Relaxed structures: I4/mmm Ba2PbO4(001) on Pm-3m SrTiO3(100)

4 cells of Ba2PbO4(001) on 5 of SrTiO3(100), with [100] along [012]; the film is strained by +1.2% and +1.2% in the plane and −0.7% along its normal. The learned potential PET-MAD placed the film on the substrate, for up to three pairs of terminations. DFT then relaxed up to 6 Å on each side of the interface, with the rest of the substrate held and the rest of the film rigid, and the same atoms of each slab alone.

The interface (24 Ba, 123 O, 12 Pb, 25 Sr and 25 Ti atoms), relaxed in r2SCAN+rVV10:
209
Lattice="3.902 7.804 0 -7.804 3.902 0 0 0 51.2" pbc="T T F"
O -1.954 1.948 6.844
O -5.856 5.85 6.844
O -1.954 5.85 6.844
O 1.948 5.85 6.844
O -1.954 9.752 6.844
Sr -7.8 3.904 7.053
Sr -3.898 3.904 7.053
Sr 0.004 3.904 7.053
Sr -3.898 7.806 7.053
Sr 0.004 7.806 7.053
Ti -1.95 1.952 8.745
Ti -5.852 5.854 8.745
Ti -1.95 5.854 8.745
Ti 1.952 5.854 8.745
Ti -1.95 9.756 8.745
O -0.001 1.949 8.79
O -5.854 3.9 8.789
O -1.952 3.9 8.789
O 1.95 3.9 8.789
O -3.903 5.851 8.79
O -0.001 5.851 8.79
O -1.952 7.802 8.789
O 1.95 7.802 8.789
O -3.903 9.753 8.79
O -0.001 9.753 8.79
O -1.952 1.949 10.756
Sr -7.802 3.903 10.798
Sr -3.9 3.903 10.798
Sr 0.002 3.903 10.798
O -5.854 5.851 10.756
O -1.952 5.851 10.756
O 1.95 5.851 10.756
Sr -3.9 7.805 10.798
Sr 0.002 7.805 10.798
O -1.952 9.753 10.756
O -3.902 1.951 12.691
Ti -1.951 1.951 12.691
O 0 1.951 12.691
O -5.853 3.902 12.691
O -1.951 3.902 12.691
O 1.951 3.902 12.691
Ti -5.853 5.853 12.691
O -3.902 5.853 12.691
Ti -1.951 5.853 12.691
O 0 5.853 12.691
Ti 1.951 5.853 12.691
O -1.951 7.804 12.691
O 1.951 7.804 12.691
O -3.902 9.755 12.691
Ti -1.951 9.755 12.691
Sr 0 0 14.642
O -1.951 1.951 14.642
Sr -3.902 3.902 14.642
Sr 0 3.902 14.642
O -5.853 5.853 14.642
O -1.951 5.853 14.642
O 1.951 5.853 14.642
Sr -3.902 7.804 14.642
Sr 0 7.804 14.642
O -1.951 9.755 14.642
O -3.902 1.951 16.593
Ti -1.951 1.951 16.593
O 0 1.951 16.593
O -5.853 3.902 16.593
O -1.951 3.902 16.593
O 1.951 3.902 16.593
Ti -5.853 5.853 16.593
O -3.902 5.853 16.593
Ti -1.951 5.853 16.593
O 0 5.853 16.593
Ti 1.951 5.853 16.593
O -1.951 7.804 16.593
O 1.951 7.804 16.593
O -3.902 9.755 16.593
Ti -1.951 9.755 16.593
Sr 0 0 18.544
O -1.951 1.951 18.544
Sr -3.902 3.902 18.544
Sr 0 3.902 18.544
O -5.853 5.853 18.544
O -1.951 5.853 18.544
O 1.951 5.853 18.544
Sr -3.902 7.804 18.544
Sr 0 7.804 18.544
O -1.951 9.755 18.544
Ti -1.959 1.949 20.437
Ti -1.95 9.75 20.421
O -3.9 1.949 20.453
O -0.029 1.951 20.525
O -5.86 3.887 20.473
O -1.958 3.89 20.497
Ti -5.851 5.842 20.544
O -3.916 5.849 20.494
O 0.01 5.849 20.516
Ti 1.967 5.835 20.542
Ti -1.948 5.851 20.533
O -5.853 7.797 20.524
O -1.94 7.812 20.498
O 1.956 7.817 20.494
O -3.87 9.747 20.491
Sr -3.878 3.986 22.446
O -1.99 5.847 22.415
O 2.035 5.893 22.428
Sr 0.03 7.709 22.413
O -1.851 9.784 22.435
Sr -0.013 0.015 22.459
O -2.065 1.948 22.484
Sr 0.029 3.899 22.481
O -5.884 5.778 22.451
Sr -3.938 7.742 22.525
O 0.015 5.837 24.203
Ti -1.954 9.759 24.203
Ti -1.962 1.963 24.29
O -1.954 3.875 24.442
O 1.893 3.861 24.361
O -3.893 5.803 24.374
O -1.877 7.845 24.383
O -3.862 9.767 24.435
O -0.09 1.92 24.48
O -5.889 3.837 24.468
Ti 1.95 5.769 24.519
Ti -1.872 5.892 24.504
O 1.877 7.858 24.47
Ti -5.766 5.822 24.567
O -3.959 2.031 24.736
O -1.696 5.807 26.312
O 1.743 5.925 26.309
O -5.889 5.656 26.381
Ba -0.076 7.864 26.442
Ba -3.673 4.184 26.545
Ba 3.764 7.681 26.476
Ba 0.212 3.773 26.56
O -1.95 1.952 26.991
O -3.103 9.955 28.773
Pb -2.017 2.011 29.05
O -4.035 3.06 29.074
O -1.037 4.049 29.102
O 0.006 1.074 29.183
O 0.872 7.821 29.173
Pb -3.957 7.952 29.194
Pb -5.907 4.043 29.292
O 1.823 4.839 29.27
Pb -0.086 5.94 29.284
O -2.003 7.013 29.31
O -4.856 5.959 29.509
Ba 0.847 3.038 30.999
Ba -2.902 4.933 30.995
Ba 2.892 6.884 30.981
Ba -1.076 8.931 30.998
O -2.037 2.089 31.152
O -3.842 8.226 31.303
O -6.001 3.77 31.357
O -0.111 5.84 31.37
O 0.916 3.029 33.579
O -2.986 4.98 33.579
O 2.867 6.931 33.579
O -1.035 8.882 33.579
Ba -2.01 2.056 33.833
Ba -5.912 4.007 33.833
Ba -0.059 5.958 33.833
Ba -3.961 7.909 33.833
O -0.06 1.08 35.728
O -3.962 3.031 35.728
Pb 0.917 3.031 35.728
O -1.034 4.008 35.727
Pb -2.985 4.982 35.728
O 1.891 4.982 35.728
O -4.936 5.959 35.727
O -2.011 6.933 35.728
Pb 2.868 6.933 35.728
O 0.917 7.91 35.727
Pb -1.034 8.884 35.728
O -2.985 9.861 35.727
Ba -2.01 2.057 37.622
Ba -5.912 4.008 37.622
Ba -0.059 5.958 37.622
Ba -3.961 7.909 37.622
O 0.916 3.03 37.878
O -2.986 4.981 37.878
O 2.867 6.932 37.878
O -1.035 8.883 37.878
O -2.011 2.061 40.159
O -5.913 4.012 40.159
O -0.06 5.963 40.159
O -3.962 7.914 40.159
Ba 0.909 3.028 40.401
Ba -2.993 4.979 40.401
Ba 2.86 6.93 40.401
Ba -1.042 8.882 40.401
O -0.065 1.077 42.312
Pb -2.012 2.058 42.303
O -3.967 3.028 42.312
Pb -5.914 4.01 42.303
O -1.042 4.012 42.315
O 1.886 4.979 42.312
O -4.944 5.963 42.315
Pb -0.061 5.96 42.303
O -2.016 6.93 42.312
Pb -3.963 7.912 42.303
O 0.909 7.914 42.315
O -2.993 9.865 42.315
Ba 0.917 3.032 44.181
Ba -2.985 4.983 44.181
Ba 2.868 6.934 44.181
Ba -1.034 8.885 44.181
O -2.014 2.057 44.419
O -5.916 4.008 44.419
O -0.063 5.958 44.419
O -3.965 7.91 44.419

The strained slab of I4/mmm Ba2PbO4(001) alone (24 Ba, 48 O and 12 Pb atoms), relaxed in r2SCAN+rVV10:
84
Lattice="3.902 7.804 0 -7.804 3.902 0 0 0 30.72" pbc="T T F"
O -2.154 1.593 6.687
O -5.701 4.248 6.687
O 0.147 6.197 6.688
O -4.104 7.451 6.688
Ba 1.101 2.848 6.903
Ba -3.1 4.952 6.903
Ba 2.749 6.899 6.903
Ba -0.852 8.701 6.903
O -1.003 3.897 8.458
O -2.954 9.752 8.46
O -0.025 0.971 8.756
Pb -1.975 1.95 8.769
O -3.929 2.919 8.76
Pb -5.88 3.894 8.769
O 1.924 4.871 8.76
Pb -0.028 5.844 8.77
O -1.977 6.825 8.758
Pb -3.926 7.804 8.771
O -4.902 5.849 9.073
O 0.951 7.798 9.075
Ba 0.869 2.96 10.666
Ba -2.874 4.832 10.666
Ba 2.982 6.786 10.665
Ba -1.081 8.813 10.665
O -1.854 2.186 10.902
O -6 3.658 10.902
O -0.15 5.606 10.902
O -3.805 8.041 10.902
O 0.952 2.919 13.191
O -2.95 4.87 13.191
O 2.903 6.821 13.191
O -0.999 8.772 13.191
Ba -1.974 1.946 13.445
Ba -5.877 3.897 13.445
Ba -0.024 5.847 13.445
Ba -3.926 7.798 13.445
O -0.024 0.97 15.341
O -3.926 2.921 15.341
Pb 0.952 2.92 15.34
O -0.998 3.897 15.34
Pb -2.95 4.871 15.34
O 1.927 4.872 15.341
O -4.9 5.848 15.34
O -1.975 6.823 15.341
Pb 2.903 6.822 15.34
O 0.953 7.799 15.34
Pb -0.999 8.773 15.34
O -2.949 9.75 15.34
Ba -1.974 1.946 17.234
Ba -5.876 3.897 17.234
Ba -0.023 5.848 17.234
Ba -3.925 7.799 17.234
O 0.952 2.92 17.49
O -2.95 4.871 17.49
O 2.903 6.822 17.49
O -0.999 8.773 17.49
O -1.976 1.951 19.772
O -5.878 3.902 19.772
O -0.025 5.853 19.772
O -3.927 7.803 19.772
Ba 0.945 2.918 20.014
Ba -2.957 4.869 20.014
Ba 2.896 6.82 20.014
Ba -1.006 8.771 20.014
O -0.029 0.967 21.924
Pb -1.976 1.948 21.916
O -3.931 2.917 21.924
Pb -5.878 3.899 21.916
O -1.007 3.902 21.927
O 1.922 4.868 21.924
O -4.909 5.853 21.927
Pb -0.025 5.85 21.916
O -1.98 6.819 21.924
Pb -3.927 7.801 21.916
O 0.944 7.804 21.927
O -2.958 9.755 21.927
Ba 0.953 2.922 23.793
Ba -2.949 4.873 23.793
Ba 2.904 6.824 23.793
Ba -0.998 8.775 23.793
O -1.978 1.946 24.032
O -5.88 3.897 24.032
O -0.027 5.848 24.032
O -3.929 7.799 24.032

The interface (24 Ba, 123 O, 12 Pb, 25 Sr and 25 Ti atoms), relaxed in r2SCAN+rVV10:
209
Lattice="3.902 7.804 0 -7.804 3.902 0 0 0 50.4" pbc="T T F"
O -5.815 3.937 6.547
O -1.913 3.937 6.547
O -5.815 7.839 6.547
O -1.913 7.839 6.547
O 1.989 7.839 6.547
Ti -2.012 1.904 6.641
O -3.856 1.98 6.553
O 0.046 1.979 6.553
Ti -5.914 5.806 6.641
Ti -2.012 5.806 6.641
Ti 1.89 5.806 6.641
O -3.856 5.881 6.553
O 0.046 5.881 6.553
Ti -2.012 9.708 6.641
O -3.856 9.783 6.553
Sr -3.937 3.886 8.381
Sr -0.035 3.886 8.381
Sr -3.937 7.787 8.381
Sr -0.035 7.787 8.381
Sr 3.867 7.787 8.381
O -1.932 1.957 8.481
O -5.834 5.859 8.481
O -1.932 5.859 8.481
O 1.97 5.859 8.481
O -1.932 9.761 8.481
Ti -1.994 1.948 10.449
O -3.88 1.952 10.431
O 0.022 1.952 10.431
O -5.825 3.902 10.432
O -1.923 3.902 10.432
Ti -5.896 5.85 10.449
Ti -1.994 5.85 10.449
Ti 1.908 5.85 10.449
O -3.88 5.854 10.431
O 0.022 5.854 10.431
O -5.825 7.804 10.432
O -1.923 7.804 10.432
O 1.979 7.804 10.432
O -3.88 9.756 10.431
Ti -1.994 9.752 10.449
Sr 0 0 12.371
O -1.951 1.951 12.371
Sr -3.902 3.902 12.371
Sr 0 3.902 12.371
O -5.853 5.853 12.371
O -1.951 5.853 12.371
O 1.951 5.853 12.371
Sr -3.902 7.804 12.371
Sr 0 7.804 12.371
O -1.951 9.755 12.371
O -3.902 1.951 14.322
Ti -1.951 1.951 14.322
O 0 1.951 14.322
O -5.853 3.902 14.322
O -1.951 3.902 14.322
O 1.951 3.902 14.322
Ti -5.853 5.853 14.322
O -3.902 5.853 14.322
Ti -1.951 5.853 14.322
O 0 5.853 14.322
Ti 1.951 5.853 14.322
O -1.951 7.804 14.322
O 1.951 7.804 14.322
O -3.902 9.755 14.322
Ti -1.951 9.755 14.322
Sr 0 0 16.273
O -1.951 1.951 16.273
Sr -3.902 3.902 16.273
Sr 0 3.902 16.273
O -5.853 5.853 16.273
O -1.951 5.853 16.273
O 1.951 5.853 16.273
Sr -3.902 7.804 16.273
Sr 0 7.804 16.273
O -1.951 9.755 16.273
O -3.902 1.951 18.224
Ti -1.951 1.951 18.224
O 0 1.951 18.224
O -5.853 3.902 18.224
O -1.951 3.902 18.224
O 1.951 3.902 18.224
Ti -5.853 5.853 18.224
O -3.902 5.853 18.224
Ti -1.951 5.853 18.224
O 0 5.853 18.224
Ti 1.951 5.853 18.224
O -1.951 7.804 18.224
O 1.951 7.804 18.224
O -3.902 9.755 18.224
Ti -1.951 9.755 18.224
Sr -0.006 0.005 20.101
O -1.951 1.968 20.142
Sr -3.917 3.904 20.141
Sr -0.017 3.898 20.142
Sr -3.899 7.825 20.134
Sr 0.008 7.794 20.128
O -1.93 5.844 20.207
O 1.938 5.831 20.164
O -5.843 5.872 20.166
O -1.94 9.745 20.161
O 1.948 7.773 22.007
O -0.006 9.748 22.035
Ti -2.033 1.929 22.144
O -0.015 1.995 22.074
O -5.825 3.935 22.127
Ti -5.867 5.949 22.146
O -5.795 7.835 22.09
O -3.844 9.76 22.075
O -2.013 3.887 22.178
Ti -1.991 5.841 22.18
Ti 1.963 5.829 22.166
O -3.907 5.887 22.154
O -1.903 7.787 22.179
Ti -1.909 9.746 22.154
O 0.016 5.779 22.25
Sr -7.768 3.971 23.63
O -2.004 1.733 24.014
Sr -0.296 3.758 23.996
Sr -4.104 4.035 23.98
Sr 0.111 7.588 23.963
Sr -3.767 7.951 23.975
O -2.035 5.801 24.149
O -5.966 5.995 24.072
O 2.198 5.971 24.089
O -1.843 9.793 24.098
O -0.936 3.18 26.462
O -4.911 4.451 26.455
O 0.277 6.796 26.472
O -3.423 8.239 26.479
Ba -6.035 7.032 26.613
Ba 3.104 7.098 26.632
Ba -0.7 9.452 26.704
Ba -2.232 5.572 26.774
O 2.371 5.419 28.399
O 1.648 8.468 28.355
O -2.53 10.396 28.406
O 0.657 1.615 28.498
Pb -1.294 2.631 28.501
Pb -5.258 4.438 28.579
Pb 0.497 6.554 28.611
Pb -3.425 8.412 28.631
O -3.316 3.437 28.66
O -4.316 6.423 28.71
O -1.429 7.579 28.784
O -0.507 4.674 28.945
Ba 1.512 3.577 30.463
Ba -2.463 5.483 30.5
Ba 3.48 7.514 30.462
Ba -0.287 9.422 30.495
O -1.316 2.447 30.684
O -5.29 4.386 30.719
O 0.761 6.737 30.725
O -3.566 8.54 30.74
O 1.55 3.573 33.01
O -2.352 5.524 33.01
O 3.501 7.475 33.01
O -0.401 9.426 33.01
Ba -1.376 2.6 33.264
Ba -5.278 4.551 33.264
Ba 0.575 6.502 33.264
Ba -3.327 8.453 33.264
O 0.574 1.624 35.159
O -3.327 3.575 35.159
Pb 1.551 3.575 35.159
O -0.4 4.552 35.158
Pb -2.351 5.526 35.159
O 2.525 5.526 35.159
O -4.302 6.503 35.158
O -1.377 7.477 35.159
Pb 3.502 7.477 35.159
O 1.551 8.454 35.158
Pb -0.4 9.428 35.159
O -2.351 10.405 35.158
Ba -1.375 2.601 37.053
Ba -5.277 4.552 37.053
Ba 0.576 6.503 37.053
Ba -3.326 8.454 37.053
O 1.55 3.574 37.309
O -2.352 5.525 37.309
O 3.501 7.476 37.309
O -0.401 9.427 37.309
O -1.377 2.605 39.59
O -5.279 4.556 39.59
O 0.574 6.507 39.59
O -3.328 8.458 39.59
Ba 1.544 3.573 39.832
Ba -2.358 5.524 39.832
Ba 3.495 7.474 39.832
Ba -0.407 9.425 39.832
O 0.57 1.621 41.743
Pb -1.377 2.603 41.734
O -3.333 3.572 41.743
Pb -5.279 4.553 41.734
O -0.408 4.556 41.746
O 2.521 5.523 41.743
O -4.31 6.507 41.746
Pb 0.574 6.504 41.734
O -1.381 7.474 41.743
Pb -3.328 8.456 41.734
O 1.543 8.458 41.746
O -2.359 10.409 41.746
Ba 1.552 3.576 43.612
Ba -2.35 5.527 43.612
Ba 3.503 7.478 43.612
Ba -0.4 9.429 43.612
O -1.38 2.6 43.85
O -5.282 4.551 43.85
O 0.571 6.502 43.85
O -3.331 8.454 43.85
